Relaxed point defects in AgSbSe (Pnma)

Each is one defect in a periodic cell, named by the atoms that it adds and removes. Nearby atoms may have rearranged, and its site needn't be the most stable one. Unless it was free, the lattice is the bulk crystal's, which may come from another functional.

As in place of one Se atom (Ag32AsSb32Se31, charge -1), relaxed in r2SCAN+rVV10:
96
Lattice="0 8.5897 12.7028 0 8.5897 -12.7028 -12.7042 8.5897 0" pbc="T T T"
Se -2.116 9.663 -11.496
Se -8.469 13.917 -10.711
Sb -12.419 18.256 -10.543
Ag -4.161 9.67 -9.833
Ag -8.516 16.128 -9.273
Sb -0.198 7.547 -8.609
Se -4.236 11.821 -8.351
Se -10.567 16.081 -7.541
Sb -6.571 11.815 -7.274
Sb -6.609 16.075 -7.307
Ag -2.174 7.527 -6.699
Ag -2.177 11.8 -6.697
Ag -10.493 18.249 -6.078
Ag -10.486 13.953 -6.025
Sb -6.118 9.666 -5.382
Sb -6.107 13.954 -5.381
Se -2.119 5.388 -5.187
Se -2.114 9.664 -5.178
Se -2.111 13.939 -5.187
Se -8.482 18.246 -4.359
Se -8.465 9.652 -4.334
Se -8.459 13.93 -4.339
Sb -12.478 13.957 -4.128
Sb -12.465 18.257 -4.137
Sb -12.472 22.551 -4.124
Ag -4.134 5.373 -3.467
Ag -4.138 9.668 -3.464
Ag -4.132 13.973 -3.477
Ag -8.539 16.091 -2.87
Ag -8.541 20.402 -2.873
Ag -8.519 11.797 -2.811
Sb -0.244 3.223 -2.237
Sb -0.227 7.518 -2.232
Sb -0.226 11.81 -2.228
Se -4.211 7.513 -1.978
Se -4.214 11.828 -1.988
Se -4.224 16.125 -1.993
Se -10.599 11.79 -1.189
Se -10.578 16.091 -1.19
Se -10.577 20.41 -1.188
Sb -6.576 16.094 -0.952
Sb -6.574 20.409 -0.955
Sb -6.557 7.568 -0.909
Sb -6.557 11.754 -0.913
Ag -2.195 3.211 -0.297
Ag -2.197 7.528 -0.294
Ag -2.206 11.795 -0.299
Ag -2.192 16.111 -0.295
Ag -10.276 9.674 0.325
Ag -10.489 13.933 0.302
Ag -10.487 18.25 0.287
Ag -10.48 22.579 0.296
Sb -6.131 5.376 0.936
Sb -6.134 13.94 0.937
Sb -6.119 18.251 0.934
Sb -6.165 9.662 1.037
Se -2.115 5.368 1.187
Se -2.095 9.664 1.205
Se -2.114 13.956 1.186
Se -8.473 13.988 1.995
Se -8.464 18.246 1.986
As -8.498 9.663 2.093
Sb -12.465 13.953 2.225
Sb -12.444 18.255 2.233
Sb -12.461 22.558 2.22
Ag -4.168 13.949 2.849
Ag -4.169 5.383 2.851
Ag -4.14 9.669 2.866
Ag -8.521 11.78 3.443
Ag -8.529 16.116 3.507
Ag -8.529 20.377 3.502
Sb -0.202 3.19 4.095
Sb -0.217 7.514 4.12
Sb -0.215 11.817 4.119
Se -4.232 16.104 4.348
Se -4.251 7.515 4.363
Se -4.254 11.817 4.363
Se -10.573 11.83 5.165
Se -10.577 16.109 5.179
Se -10.574 20.396 5.177
Sb -6.609 11.843 5.405
Sb -6.565 16.107 5.428
Ag -2.205 7.498 6.027
Ag -2.205 11.824 6.026
Ag -10.487 13.961 6.674
Ag -10.489 18.257 6.684
Sb -6.146 9.66 7.264
Sb -6.106 13.967 7.326
Se -2.133 9.663 7.504
Se -8.462 13.974 8.36
Sb -12.493 18.252 8.57
Ag -4.178 9.661 9.18
Ag -8.522 16.096 9.9
Sb -0.244 7.513 10.467
Se -4.224 11.795 10.704
Se -10.599 16.133 11.519

As in place of one Se atom (Ag32AsSb32Se31, atomic moments summing to 0.6 μB), relaxed in r2SCAN+rVV10:
96
Lattice="0 8.5897 12.7028 0 8.5897 -12.7028 -12.7042 8.5897 0" pbc="T T T"
Se -2.102 9.66 -11.523
Se -8.467 13.908 -10.697
Sb -12.428 18.25 -10.506
Ag -4.139 9.665 -9.858
Ag -8.548 16.105 -9.252
Sb -0.201 7.531 -8.587
Se -4.236 11.814 -8.37
Se -10.578 16.067 -7.505
Sb -6.568 11.805 -7.286
Sb -6.6 16.08 -7.321
Ag -2.193 7.522 -6.69
Ag -2.195 11.802 -6.7
Ag -10.486 18.253 -6.066
Ag -10.481 13.933 -5.998
Sb -6.115 9.665 -5.389
Sb -6.103 13.949 -5.405
Se -2.105 5.372 -5.199
Se -2.108 9.666 -5.187
Se -2.1 13.948 -5.2
Se -8.469 18.247 -4.351
Se -8.46 9.657 -4.33
Se -8.441 13.932 -4.33
Sb -12.476 13.952 -4.115
Sb -12.464 18.257 -4.135
Sb -12.471 22.553 -4.115
Ag -4.128 5.37 -3.497
Ag -4.131 9.667 -3.481
Ag -4.127 13.969 -3.504
Ag -8.552 16.093 -2.863
Ag -8.556 20.4 -2.861
Ag -8.542 11.799 -2.81
Sb -0.231 3.218 -2.23
Sb -0.22 7.521 -2.235
Sb -0.222 11.807 -2.231
Se -4.223 7.507 -2.008
Se -4.228 11.83 -2.011
Se -4.233 16.122 -2.026
Se -10.593 11.775 -1.157
Se -10.58 16.091 -1.175
Se -10.582 20.408 -1.17
Sb -6.572 16.102 -0.955
Sb -6.573 20.405 -0.956
Sb -6.56 7.56 -0.922
Sb -6.56 11.771 -0.92
Ag -2.212 3.206 -0.325
Ag -2.206 7.519 -0.322
Ag -2.214 11.802 -0.324
Ag -2.21 16.115 -0.328
Ag -10.484 13.932 0.315
Ag -10.486 18.247 0.309
Ag -10.485 22.572 0.313
Ag -10.313 9.663 0.388
Sb -6.133 5.375 0.934
Sb -6.13 13.95 0.936
Sb -6.116 18.252 0.935
Sb -6.201 9.663 1.013
Se -2.108 5.362 1.161
Se -2.102 9.663 1.169
Se -2.107 13.962 1.16
Se -8.466 13.999 2.007
Se -8.458 18.245 1.998
As -8.495 9.661 2.148
Sb -12.47 13.95 2.225
Sb -12.462 18.252 2.225
Sb -12.469 22.558 2.226
Ag -4.151 5.375 2.834
Ag -4.149 9.671 2.82
Ag -4.147 13.958 2.835
Ag -8.551 11.803 3.455
Ag -8.548 16.122 3.524
Ag -8.548 20.371 3.516
Sb -0.204 3.201 4.109
Sb -0.222 7.512 4.113
Sb -0.221 11.812 4.111
Se -4.253 7.522 4.325
Se -4.257 11.812 4.328
Se -4.23 16.107 4.336
Se -10.582 11.843 5.195
Se -10.592 16.111 5.192
Se -10.589 20.393 5.186
Sb -6.603 11.835 5.388
Sb -6.563 16.112 5.419
Ag -2.22 7.501 6.008
Ag -2.218 11.817 6.004
Ag -10.48 13.976 6.701
Ag -10.486 18.256 6.691
Sb -6.143 9.658 7.254
Sb -6.103 13.964 7.302
Se -2.122 9.661 7.49
Se -8.444 13.971 8.372
Sb -12.491 18.252 8.575
Ag -4.163 9.665 9.163
Ag -8.547 16.101 9.892
Sb -0.231 7.516 10.47
Se -4.233 11.798 10.677
Se -10.594 16.138 11.544

One Se vacancy (Ag16Sb16Se15), relaxed in r2SCAN+rVV10:
47
Lattice="0 8.5897 -6.3514 0 -8.5897 -6.3514 -12.7042 0 0" pbc="T T T"
Sb -6.773 1.061 -11.507
Se -2.092 1.079 -11.473
Sb -12.426 1.078 -10.465
Ag -4.396 1.074 -10
Ag -4.254 -3.311 -9.826
Ag -8.559 -0.388 -9.737
Ag -8.569 2.517 -9.733
Sb -0.064 -1.084 -8.56
Sb -0.065 3.237 -8.554
Sb -0.134 -5.399 -8.486
Se -4.245 -1.082 -8.388
Se -4.25 3.23 -8.393
Se -4.275 -5.443 -8.225
Se -10.316 -1.011 -7.708
Se -10.319 3.178 -7.699
Se -10.508 -5.434 -7.368
Sb -6.642 -1.042 -7.423
Sb -6.647 3.181 -7.418
Sb -6.656 -5.414 -7.239
Ag -2.162 -1.065 -6.745
Ag -2.168 3.227 -6.746
Ag -2.171 -5.343 -6.634
Ag -2.172 7.496 -6.635
Ag -10.456 -3.12 -6.052
Ag -10.507 1.084 -6.049
Ag -10.446 5.292 -6.045
Ag -9.85 -7.513 -5.576
Sb -6.196 1.071 -5.456
Sb -6.228 -3.187 -5.44
Sb -6.216 5.328 -5.438
Se -2.15 1.079 -5.164
Se -2.152 -3.167 -5.105
Se -2.146 5.324 -5.102
Se -8.508 -3.425 -4.252
Se -8.512 1.058 -4.305
Se -8.49 5.547 -4.24
Sb -12.474 -3.162 -4.119
Sb -12.492 1.081 -4.126
Sb -12.466 5.318 -4.122
Ag -4.257 -3.127 -3.473
Ag -4.223 1.073 -3.523
Ag -8.593 -1.181 -2.854
Ag -8.593 3.291 -2.849
Sb -0.138 -1.031 -2.138
Se -4.276 -1 -1.873
Se -10.509 -0.99 -1.025
Sb -6.661 -1.046 -0.889

One Se vacancy (Ag16Sb16Se15, charge -2), loosely relaxed in r2SCAN+rVV10:
47
Lattice="0 8.5897 -6.3514 0 -8.5897 -6.3514 -12.7042 0 0" pbc="T T T"
Ag -9.791 1.043 -11.866
Se -2.255 0.983 -11.463
Sb -6.613 1.172 -11.392
Sb -12.343 1.148 -10.639
Ag -4.329 1.025 -9.92
Ag -4.235 -3.21 -9.816
Ag -8.569 -0.351 -9.759
Ag -8.463 2.493 -9.741
Sb -0.023 -0.963 -8.681
Sb -12.661 3.156 -8.586
Sb -0.158 -5.397 -8.485
Se -4.313 -5.396 -8.288
Se -4.265 -1.066 -8.27
Se -4.233 3.201 -8.326
Se -10.324 -1.022 -7.687
Se -10.206 3.212 -7.656
Sb -6.697 3.214 -7.48
Se -10.534 -5.463 -7.364
Sb -6.704 -1.018 -7.397
Sb -6.668 -5.425 -7.209
Ag -2.046 -1.068 -6.784
Ag -2.064 3.208 -6.777
Ag -2.258 7.489 -6.705
Ag -2.221 -5.489 -6.64
Ag -10.485 -3.127 -6.054
Ag -10.513 1.091 -6.055
Ag -10.397 5.313 -6.005
Sb -6.252 1.119 -5.481
Sb -6.276 -3.18 -5.42
Sb -6.182 5.374 -5.428
Se -2.17 -3.217 -5.185
Se -2.169 1.054 -5.162
Se -2.142 5.314 -5.129
Se -8.539 1.051 -4.266
Se -8.555 -3.413 -4.235
Se -8.448 5.567 -4.2
Sb -12.504 -3.188 -4.132
Sb -12.511 1.082 -4.127
Sb -12.464 5.316 -4.128
Ag -4.246 -3.245 -3.521
Ag -4.27 1.071 -3.53
Ag -8.608 -1.19 -2.782
Ag -8.595 3.315 -2.831
Sb -0.181 -1.051 -2.154
Se -4.374 -1.066 -1.966
Se -10.569 -0.981 -0.999
Sb -6.683 -0.961 -0.805

One Se vacancy (Ag16Sb16Se15, charge -4), loosely relaxed in r2SCAN+rVV10:
47
Lattice="0 8.5897 -6.3514 0 -8.5897 -6.3514 -12.7042 0 0" pbc="T T T"
Se -2.466 1.149 -11.279
Sb -12.521 1.107 -10.757
Sb -8.208 1.226 -10.573
Ag -5.047 1.278 -10.403
Ag -3.961 -3.131 -9.808
Ag -8.387 -1.23 -9.49
Ag -8.508 3.494 -9.139
Sb -0.108 -0.947 -8.709
Sb -0.132 3.207 -8.736
Se -4.349 -0.775 -8.609
Sb -0.119 -5.367 -8.469
Se -4.16 -5.282 -8.455
Se -4.258 3.167 -8.502
Se -10.325 -5.344 -7.725
Se -10.459 -1.042 -7.657
Se -10.589 3.351 -7.475
Sb -6.586 -1.21 -7.353
Sb -6.499 3.365 -7.254
Ag -2.27 -1.026 -6.975
Ag -2.171 3.215 -6.852
Ag -2.276 -5.495 -6.703
Ag -2.236 7.817 -6.707
Sb -6.353 -6.63 -6.359
Ag -10.465 -3.235 -6.112
Ag -10.457 1.088 -6.044
Ag -10.25 -7.372 -5.938
Ag -10.272 5.46 -5.797
Sb -6.17 -3.549 -5.69
Sb -6.125 1.011 -5.489
Se -2.134 -3.148 -5.311
Se -2.019 5.443 -5.345
Sb -5.961 5.478 -5.344
Se -2.107 1.058 -5.25
Se -8.434 -3.037 -4.464
Se -8.416 1.096 -4.313
Sb -12.493 -3.125 -4.229
Se -8.223 4.945 -4.161
Sb -12.484 1.118 -4.136
Sb -12.466 5.347 -4.115
Ag -4.324 -3.256 -3.756
Ag -4.194 1.137 -3.502
Ag -8.34 -1.085 -2.721
Ag -7.763 2.767 -2.265
Sb -0.14 -1.041 -2.181
Se -4.176 -1.173 -2.109
Se -10.472 -1.041 -1.133
Sb -6.445 -0.899 -0.842

One Se vacancy (Ag16Sb16Se15, charge -3, atomic moments summing to 0.5 μB), relaxed in r2SCAN+rVV10:
47
Lattice="0 8.5897 -6.3514 0 -8.5897 -6.3514 -12.7042 0 0" pbc="T T T"
Ag -9.666 1.007 -11.647
Sb -6.844 1.123 -11.63
Se -2.415 1.049 -11.246
Sb -12.256 1.058 -10.747
Ag -4.688 1.096 -10.008
Ag -4.206 -3.092 -9.949
Ag -8.595 2.408 -9.468
Ag -8.645 -0.362 -9.444
Sb -0.059 -0.951 -8.698
Sb -0.039 3.072 -8.699
Se -4.101 -5.289 -8.452
Sb -0.143 -5.415 -8.407
Se -4.31 -1.003 -8.324
Se -4.317 3.2 -8.319
Se -10.482 -1.136 -7.48
Se -10.437 3.252 -7.522
Se -10.47 -5.527 -7.4
Sb -6.484 -5.445 -7.39
Sb -6.718 -1.04 -7.384
Sb -6.737 3.201 -7.388
Ag -2.105 -1.079 -6.828
Ag -2.091 3.2 -6.836
Ag -2.248 -5.596 -6.587
Ag -2.222 7.687 -6.591
Ag -10.527 1.074 -6.002
Ag -10.47 5.398 -5.967
Ag -10.458 -3.3 -5.949
Sb -6.19 -3.287 -5.479
Sb -6.245 1.08 -5.452
Sb -6.202 5.453 -5.461
Se -2.103 -3.225 -5.221
Se -2.12 1.058 -5.205
Se -2.093 5.342 -5.211
Se -8.443 -3.573 -4.228
Se -8.529 1.057 -4.244
Se -8.467 5.682 -4.228
Sb -12.483 -3.172 -4.08
Sb -12.508 1.079 -4.072
Sb -12.477 5.301 -4.078
Ag -4.194 -3.28 -3.582
Ag -4.218 1.086 -3.554
Ag -8.543 -1.298 -2.849
Ag -8.534 3.402 -2.841
Se -4.147 -1.102 -2.052
Sb -0.154 -1.039 -2.076
Se -10.481 -0.95 -1.051
Sb -6.535 -0.964 -1.001

One Se vacancy (Ag16Sb16Se15, charge -1, atomic moments summing to 0.5 μB), loosely relaxed in r2SCAN+rVV10:
47
Lattice="0 8.5897 -6.3514 0 -8.5897 -6.3514 -12.7042 0 0" pbc="T T T"
Ag -9.825 1.059 -11.892
Se -2.199 1.038 -11.457
Sb -6.675 1.113 -11.458
Sb -12.371 1.099 -10.578
Ag -4.362 1.056 -9.963
Ag -4.234 -3.245 -9.826
Ag -8.574 -0.363 -9.76
Ag -8.523 2.494 -9.746
Sb -0.034 -1.015 -8.628
Sb -0.013 3.181 -8.593
Sb -0.148 -5.396 -8.478
Se -4.242 3.213 -8.354
Se -4.299 -5.411 -8.266
Se -4.25 -1.064 -8.326
Se -10.313 -1.02 -7.688
Se -10.274 3.192 -7.683
Se -10.524 -5.446 -7.359
Sb -6.673 -1.033 -7.419
Sb -6.67 3.195 -7.443
Sb -6.661 -5.416 -7.219
Ag -2.083 -1.067 -6.766
Ag -2.099 3.207 -6.77
Ag -2.223 7.503 -6.663
Ag -2.209 -5.424 -6.636
Ag -10.461 -3.118 -6.045
Ag -10.512 1.088 -6.049
Ag -10.427 5.292 -6.027
Sb -6.23 1.088 -5.466
Sb -6.246 -3.179 -5.428
Sb -6.21 5.351 -5.426
Se -2.16 1.066 -5.159
Se -2.153 -3.191 -5.143
Se -2.139 5.314 -5.125
Se -8.53 1.061 -4.28
Se -8.52 -3.428 -4.235
Se -8.479 5.566 -4.218
Sb -12.484 -3.172 -4.122
Sb -12.504 1.082 -4.119
Sb -12.464 5.318 -4.121
Ag -4.243 -3.193 -3.495
Ag -4.255 1.077 -3.53
Ag -8.606 -1.188 -2.816
Ag -8.602 3.311 -2.832
Sb -0.163 -1.041 -2.14
Se -4.323 -1.03 -1.922
Se -10.54 -0.991 -1.013
Sb -6.673 -1.002 -0.846
